Relaxed surfaces of NaCr4N4 (I4/m)

Miller indices refer to the conventional cell with roughly a = 8.0 Å, c = 3.0 Å. A slab's termination, or an adsorbate's site, needn't be the most stable one. Unless it was free, the lattice is the bulk crystal's, which may come from another functional.

A (110) slab (32 Cr, 32 N and 8 Na atoms), relaxed in r2SCAN:
72
Lattice="6.0635 0 0 0 11.1217 0 0 0 25.9417" pbc="T T F"
Na 0.004 5.362 7.479
Na 1.511 10.922 7.479
N 1.492 3.472 8.303
N 4.572 3.493 8.31
N 0.023 9.033 8.303
N 3.006 9.054 8.31
Cr 3.036 2.62 8.741
Cr 4.543 8.181 8.741
Cr 6.06 2.59 8.785
Cr 1.518 8.151 8.785
N 0.013 0.81 9.278
N 3.017 0.84 9.297
N 1.502 6.37 9.278
N 4.562 6.4 9.297
Cr 1.524 4.548 9.938
Cr 4.54 4.558 9.936
Cr 3.039 10.119 9.936
Cr 6.055 10.109 9.938
Cr 1.512 1.042 10.501
Cr 4.549 1.045 10.476
Cr 0.003 6.603 10.501
Cr 3.029 6.606 10.476
N 0 4.77 11.077
N 3.032 4.779 11.076
N 1.515 10.331 11.077
N 4.547 10.339 11.076
Cr 6.062 3.048 11.888
Cr 3.033 3.053 11.897
Cr 1.517 8.608 11.888
Cr 4.546 8.614 11.897
N 1.517 1.903 12.18
N 4.545 1.904 12.169
N 3.033 7.465 12.169
N 6.061 7.464 12.18
Na 3.032 0.001 12.97
Na 1.515 5.56 12.972
Na 4.547 5.562 12.97
Na 0 11.121 12.972
N 0.002 3.656 13.773
N 3.029 3.658 13.762
N 1.513 9.217 13.773
N 4.549 9.219 13.762
Cr 1.514 2.508 14.045
Cr 0.001 8.068 14.045
Cr 4.549 2.513 14.053
Cr 3.03 8.074 14.053
N 1.515 0.782 14.866
N 4.547 0.791 14.864
N 0 6.343 14.866
N 3.032 6.352 14.864
Cr 3.035 4.519 15.441
Cr 4.544 10.079 15.441
Cr 6.061 4.516 15.466
Cr 1.518 10.077 15.466
Cr 0.007 1.003 16.006
Cr 3.023 1.013 16.004
Cr 1.508 6.564 16.006
Cr 4.555 6.573 16.004
N 1.53 4.721 16.644
N 6.049 10.282 16.645
N 4.534 4.751 16.663
N 3.044 10.312 16.663
Cr 1.511 2.941 17.201
Cr 4.55 2.971 17.156
Cr 0.004 8.502 17.201
Cr 3.029 8.531 17.156
N 3.054 2.088 17.639
N 6.038 2.068 17.632
N 1.54 7.629 17.632
N 4.524 7.649 17.639
Na 4.543 0.199 18.462
Na 3.035 5.76 18.462

A (110) slab (16 Cr, 16 N and 4 Na atoms), relaxed in r2SCAN with the first 14 atoms held:
36
Lattice="3.0317 0 0 0 11.1217 0 0 0 25.1342" pbc="T T F"
Cr 1.516 1.057 10.461
Cr 0 6.618 10.461
N 0 4.753 11.064
N 1.516 10.314 11.064
Cr 0 3.051 11.914
Cr 1.516 8.612 11.914
N 1.516 1.906 12.163
N 0 7.467 12.163
Na 0 0 12.971
Na 1.516 5.561 12.971
N 0 3.654 13.778
N 1.516 9.215 13.778
Cr 1.516 2.51 14.028
Cr 0 8.07 14.028
Na 0 5.409 7.485
Na 1.516 10.97 7.485
N 1.516 3.531 8.2
N 0 9.092 8.2
Cr 0 2.589 8.623
Cr 1.516 8.15 8.623
N 0 0.804 9.225
N 1.516 6.364 9.225
Cr 1.516 4.508 9.94
Cr 0 10.068 9.94
N 1.516 0.796 14.888
N 0 6.357 14.888
Cr 0 4.523 15.449
Cr 1.516 10.084 15.449
Cr 0 0.982 16.03
Cr 1.516 6.543 16.03
N 1.516 4.719 16.574
N 0 10.28 16.574
Cr 1.516 2.965 17.196
Cr 0 8.526 17.196
N 0 2.069 17.544
N 1.516 7.629 17.544

A (130) slab (40 Cr, 40 N and 10 Na atoms), relaxed in r2SCAN:
90
Lattice="3.0317 0 0 0 24.8688 0 0 0 26.1974" pbc="T T F"
Cr 0 2.939 7.43
Cr 1.516 15.374 7.43
N 0 4.859 7.731
N 1.516 17.294 7.731
Cr 0 6.721 8.047
N 1.516 7.766 8.043
Na 0 9.934 8.04
Cr 1.516 19.155 8.047
N 0 20.201 8.043
Na 1.516 22.368 8.04
N 1.516 12.064 8.251
N 0 24.499 8.251
N 1.516 2.493 8.427
N 0 14.928 8.427
Cr 1.516 0.602 8.585
Cr 0 13.037 8.585
Cr 1.516 4.473 8.806
Cr 0 16.908 8.806
Cr 1.516 7.945 9.981
Cr 0 20.379 9.981
N 1.516 9.849 10.185
Cr 1.516 11.707 10.227
N 0 22.283 10.185
Cr 0 24.142 10.227
N 1.516 0.434 10.464
N 0 12.868 10.464
Na 0 2.462 10.592
Na 1.516 14.896 10.592
N 1.516 4.506 10.689
N 0 16.94 10.689
Cr 0 5.712 10.954
Cr 1.516 18.146 10.954
N 0 7.646 11.078
N 1.516 20.08 11.078
Cr 0 9.588 11.385
Cr 1.516 22.022 11.385
Cr 1.516 0.426 12.368
Cr 0 12.86 12.368
Cr 1.516 4.24 12.608
Cr 0 16.675 12.608
N 1.516 2.347 12.667
N 0 14.781 12.667
N 0 5.369 12.911
N 1.516 17.803 12.911
Na 1.516 7.461 13.099
Na 0 19.895 13.099
N 0 9.553 13.287
N 1.516 21.987 13.287
N 0 0.14 13.53
N 1.516 12.575 13.53
Cr 1.516 10.681 13.59
Cr 0 23.115 13.59
Cr 0 2.061 13.829
Cr 1.516 14.496 13.829
Cr 0 5.334 14.812
Cr 1.516 17.768 14.812
N 0 7.275 15.119
N 1.516 19.71 15.119
Cr 0 9.21 15.243
Cr 1.516 21.644 15.243
N 1.516 10.416 15.508
N 0 22.85 15.508
Na 1.516 0.025 15.605
Na 0 12.46 15.605
N 0 2.053 15.733
N 1.516 14.488 15.733
Cr 1.516 3.214 15.971
N 1.516 5.072 16.012
Cr 0 15.648 15.971
N 0 17.507 16.012
Cr 1.516 6.977 16.217
Cr 0 19.411 16.217
Cr 1.516 10.448 17.392
Cr 0 22.883 17.392
Cr 0 1.885 17.612
Cr 1.516 14.319 17.612
N 1.516 12.428 17.77
N 0 24.862 17.77
N 1.516 2.857 17.947
N 0 15.291 17.947
Na 0 4.987 18.158
N 1.516 7.155 18.154
Cr 0 8.201 18.15
Na 1.516 17.422 18.158
N 0 19.589 18.154
Cr 1.516 20.635 18.15
N 0 10.062 18.467
N 1.516 22.496 18.467
Cr 0 11.982 18.767
Cr 1.516 24.416 18.767

A (120) slab (24 Cr, 24 N and 6 Na atoms, net moment 2.1 μB), relaxed in r2SCAN with the first 23 atoms held:
54
Lattice="3.0317 0 0 0 17.5849 0 0 0 25.333" pbc="T T F"
N 1.516 12.615 10.764
Na 0 10.551 10.927
Cr 0 13.78 10.889
Cr 0 7.322 10.965
N 1.516 8.487 11.09
Cr 0 3.479 11.215
N 0 5.439 11.232
N 1.516 3.354 12.38
Cr 1.516 5.313 12.397
N 0 0.305 12.522
Cr 1.516 1.47 12.648
Cr 1.516 12.598 12.723
Na 1.516 15.826 12.685
N 0 13.763 12.849
Cr 1.516 8.754 12.974
N 1.516 10.714 12.991
N 0 8.629 14.139
Cr 0 10.589 14.156
N 1.516 5.581 14.281
Na 0 3.517 14.444
Cr 0 6.746 14.406
Cr 0 0.288 14.482
N 1.516 1.453 14.607
Na 0 17.436 7.433
N 1.516 15.446 7.608
Cr 0 10.584 7.728
Cr 0 14.4 7.742
N 0 12.52 7.752
N 1.516 10.287 8.791
Cr 1.516 12.315 8.882
Na 1.516 5.284 9.046
N 0 7.397 8.99
N 0 3.145 9.243
Cr 1.516 8.43 9.176
N 1.516 0.249 9.389
Cr 1.516 2.133 9.358
Cr 1.516 15.867 9.524
Cr 0 0.087 10.634
N 0 15.707 10.635
Cr 0 13.97 14.727
N 0 15.942 14.795
N 1.516 13.79 15.87
Cr 1.516 15.7 15.897
Cr 1.516 11.919 15.95
N 0 10.901 16.104
Cr 1.516 5.682 16.184
Na 1.516 8.802 16.344
N 0 6.701 16.38
Cr 1.516 1.845 16.486
N 1.516 3.841 16.567
N 0 1.665 17.609
Cr 0 3.589 17.646
N 1.516 16.387 17.609
Cr 0 17.377 17.592
